Relaxed structures: Cmcm LaRh(111) on Aea2 Si2CN4(100)

3 cells of LaRh(111) on 3 of Si2CN4(100), with [11-2] along [011]; the film is strained by +0.7% and −1.0% in the plane and +0.6% along its normal. The learned potential PET-MAD placed the film on the substrate, for up to three pairs of terminations. DFT then relaxed up to 6 Å on each side of the interface, with the rest of the substrate held and the rest of the film rigid, and the same atoms of each slab alone.

The interface (21 C, 30 La, 84 N, 30 Rh and 42 Si atoms), relaxed in r2SCAN+rVV10:
207
Lattice="-2.4176 6.9684 0 -12.0878 -6.9684 0 0 0 44.8" pbc="T T F"
N -12.821 -4.288 7.051
N -7.986 -4.288 7.051
N -5.568 2.68 7.051
Si -9.476 -4.636 7.545
N -12.24 -1.544 7.538
N -7.405 -1.544 7.538
C -12.375 -0.365 7.507
C -7.54 -0.365 7.507
C -2.705 -0.365 7.507
N -12.619 0.836 7.477
N -7.784 0.836 7.477
N -2.949 0.836 7.477
Si -7.058 2.332 7.545
Si -2.223 2.332 7.545
N -4.987 5.425 7.538
Si -12.109 -3.179 8.067
Si -7.274 -3.179 8.067
Si -4.857 3.79 8.067
N -10.425 -3.472 8.344
N -8.007 3.497 8.344
N -3.172 3.497 8.344
N -12.825 -3.228 9.683
N -7.99 -3.228 9.683
N -5.573 3.741 9.683
Si -9.669 -2.867 9.802
Si -7.252 4.102 9.802
Si -2.417 4.102 9.802
N -9.941 -1.205 9.985
N -5.106 -1.205 9.985
N -2.688 5.763 9.985
C -9.887 -0.038 10.284
C -5.052 -0.038 10.284
C -0.217 -0.038 10.284
N -12.316 -5.837 10.571
N -9.898 1.131 10.571
N -5.063 1.131 10.571
Si -12.084 -4.181 10.91
Si -9.666 2.788 10.91
Si -4.831 2.788 10.91
N -10.416 -3.779 11.07
N -7.999 3.19 11.07
N -3.163 3.19 11.07
N -12.825 -3.801 12.421
N -7.989 -3.801 12.421
N -5.572 3.167 12.421
Si -9.665 -4.153 12.575
Si -7.247 2.816 12.575
Si -2.412 2.816 12.575
N -12.362 1.196 12.96
N -7.527 1.196 12.96
N -2.692 1.196 12.96
C -12.33 0 13.101
C -7.495 0 13.101
C -2.66 0 13.101
N -12.362 -1.196 13.242
N -7.527 -1.196 13.242
N -2.692 -1.196 13.242
Si -12.082 -2.816 13.627
Si -7.247 -2.816 13.627
Si -4.83 4.153 13.627
N -10.407 -3.167 13.781
N -5.572 -3.167 13.781
N -3.154 3.801 13.781
N -12.825 -3.167 15.144
N -7.989 -3.167 15.144
N -5.572 3.801 15.144
Si -9.665 -2.816 15.299
Si -7.247 4.153 15.299
Si -2.412 4.153 15.299
N -9.944 -1.196 15.683
N -5.109 -1.196 15.683
N -2.692 5.772 15.683
C -9.913 0 15.824
C -5.077 0 15.824
C -0.242 0 15.824
N -12.362 -5.772 15.966
N -9.944 1.196 15.966
N -5.109 1.196 15.966
Si -12.082 -4.153 16.35
Si -7.247 -4.153 16.35
Si -4.83 2.816 16.35
N -10.407 -3.801 16.505
N -7.989 3.167 16.505
N -3.154 3.167 16.505
N -12.825 -3.801 17.868
N -7.989 -3.801 17.868
N -5.572 3.167 17.868
Si -9.665 -4.153 18.022
Si -7.247 2.816 18.022
Si -2.412 2.816 18.022
N -12.362 1.196 18.407
N -7.527 1.196 18.407
N -2.692 1.196 18.407
C -12.33 0 18.548
C -7.495 0 18.548
C -2.66 0 18.548
N -12.362 -1.196 18.689
N -7.527 -1.196 18.689
N -2.692 -1.196 18.689
Si -12.082 -2.816 19.073
Si -7.247 -2.816 19.073
Si -4.83 4.153 19.073
N -10.407 -3.167 19.228
N -5.572 -3.167 19.228
N -3.154 3.801 19.228
N -12.83 -3.224 20.617
N -8 -3.143 20.572
N -5.561 3.789 20.594
Si -9.673 -2.77 20.737
Si -4.802 -2.748 20.7
Si -2.43 4.066 20.78
N -4.991 -1.082 21
N -9.932 -1.123 21.131
C -0.196 -0.104 21.249
N -12.17 -5.875 21.252
C -9.85 0.068 21.337
N -2.779 5.664 21.257
C -5.131 0.056 21.357
N -9.805 1.256 21.56
Si -12.059 -4.251 21.801
Si -7.218 -4.026 21.825
N -5.329 1.183 21.764
N -10.39 -3.82 21.9
Si -4.896 2.85 21.889
N -3.172 2.985 21.922
N -7.971 3.307 21.923
N -7.98 -3.473 23.279
N -12.824 -4.196 23.363
Si -9.577 -4.08 23.391
N -5.611 3.366 23.376
Si -2.441 2.632 23.456
Si -7.324 3.303 23.509
N -12.617 -1.011 23.74
C -12.239 0.131 23.73
N -7.777 -0.673 23.8
C -7.81 0.534 23.929
N -11.697 1.24 23.856
N -2.928 0.968 23.953
N -7.73 1.726 24.222
C -2.56 -0.174 24.252
N -5.633 -2.477 24.464
Si -7.378 -2.357 24.517
N -10.461 -3.426 24.638
N -2.374 -1.284 24.697
N -3.085 3.59 24.671
Si -4.785 3.795 24.893
Si -12.036 -4.029 25.005
La -5.336 0.066 25.101
La -10.397 -1.199 25.615
La -2.182 5.738 25.555
La -9.379 -4.762 26.515
Rh -12.19 -5.685 26.686
Rh -8.109 -2.246 26.757
La -8.021 3.44 26.785
La -2.692 2.181 26.865
Rh -5.343 2.721 26.862
Rh -12.461 -2.786 27.019
Rh -5.357 -0.032 27.469
Rh -9.931 0.737 27.523
Rh -10.11 -1.958 28.726
La -4.89 4.824 28.87
Rh -1.212 0.303 28.991
La -7.862 -0.157 29.053
Rh -6.669 2.395 29.172
La -11.369 -4.425 29.263
La -13.22 -1.165 29.455
Rh -5.432 -1.919 29.62
La -7.481 -3.82 29.751
Rh -2.241 3.141 29.759
Rh -11.206 0.607 29.862
La -4.219 1.027 29.897
Rh -12.189 -3.73 31.719
Rh -3.325 -1.408 31.719
Rh -8.966 0.915 31.719
La -10.157 -1.761 31.865
La -1.293 0.562 31.865
La -6.934 2.885 31.865
La -9.655 -5.481 32.478
La -6.432 -0.835 32.478
La -3.209 3.81 32.478
Rh -7.62 -3.508 32.614
Rh -13.261 -1.186 32.614
Rh -4.397 1.137 32.614
Rh -11.007 -0.802 34.437
Rh -2.142 1.521 34.437
Rh -7.783 3.844 34.437
La -12.199 -3.439 34.618
La -3.335 -1.116 34.618
La -8.976 1.207 34.618
La -8.463 -2.577 35.057
La -14.104 -0.254 35.057
La -5.239 2.068 35.057
Rh -9.684 -5.138 35.4
Rh -6.46 -0.492 35.4
Rh -3.237 4.154 35.4
Rh -12.906 -2.332 37.11
Rh -4.042 -0.009 37.11
Rh -9.683 2.314 37.11
La -5.311 -2.657 37.299
La -10.952 -0.334 37.299
La -2.088 1.989 37.299
Rh -11.421 -6.411 37.632
Rh -8.198 -1.765 37.632
Rh -4.974 2.881 37.632
La -10.357 -4.056 37.923
La -7.133 0.59 37.923
La -3.91 5.236 37.923

The strained slab of Cmcm LaRh(111) alone (30 La and 30 Rh atoms), relaxed in r2SCAN+rVV10:
60
Lattice="-2.4176 6.9684 0 -12.0878 -6.9684 0 0 0 25.6" pbc="T T F"
La -9.196 -4.108 6.955
La -5.978 0.539 6.952
La -2.755 5.18 6.953
La -10.637 -0.648 7.132
La -1.764 1.673 7.131
La -7.408 3.999 7.13
Rh -12.358 -2.966 7.699
Rh -7.481 -1.804 7.686
Rh -3.499 -0.639 7.698
Rh -13.136 0.505 7.684
Rh -9.142 1.686 7.695
Rh -4.26 2.836 7.684
Rh -9.925 -2.305 9.303
Rh -1.066 0.017 9.307
Rh -6.705 2.341 9.306
La -11.289 -4.739 9.8
La -8.069 -0.09 9.799
La -4.844 4.554 9.8
Rh -5.409 -1.687 9.904
Rh -11.052 0.638 9.898
Rh -2.185 2.958 9.903
La -7.348 -3.77 10.137
La -12.99 -1.45 10.136
La -4.127 0.874 10.136
Rh -12.183 -3.85 12.234
Rh -3.319 -1.528 12.234
Rh -8.96 0.795 12.234
La -10.151 -1.881 12.379
La -1.287 0.442 12.379
La -6.928 2.765 12.379
La -6.426 -0.955 12.992
La -12.067 1.367 12.992
La -3.203 3.69 12.992
Rh -7.614 -3.628 13.129
Rh -13.255 -1.305 13.129
Rh -4.391 1.017 13.129
Rh -11.001 -0.922 14.951
Rh -2.136 1.401 14.951
Rh -7.777 3.724 14.951
La -12.193 -3.559 15.133
La -3.329 -1.236 15.133
La -8.97 1.087 15.133
La -8.457 -2.697 15.572
La -14.098 -0.374 15.572
La -5.233 1.948 15.572
Rh -9.678 -5.258 15.915
Rh -6.454 -0.612 15.915
Rh -3.231 4.034 15.915
Rh -12.901 -2.451 17.625
Rh -4.036 -0.129 17.625
Rh -9.677 2.194 17.625
La -5.305 -2.777 17.813
La -10.946 -0.454 17.813
La -2.082 1.869 17.813
Rh -11.415 -6.531 18.147
Rh -8.192 -1.885 18.147
Rh -4.968 2.761 18.147
La -10.351 -4.175 18.438
La -7.127 0.47 18.438
La -3.904 5.116 18.438
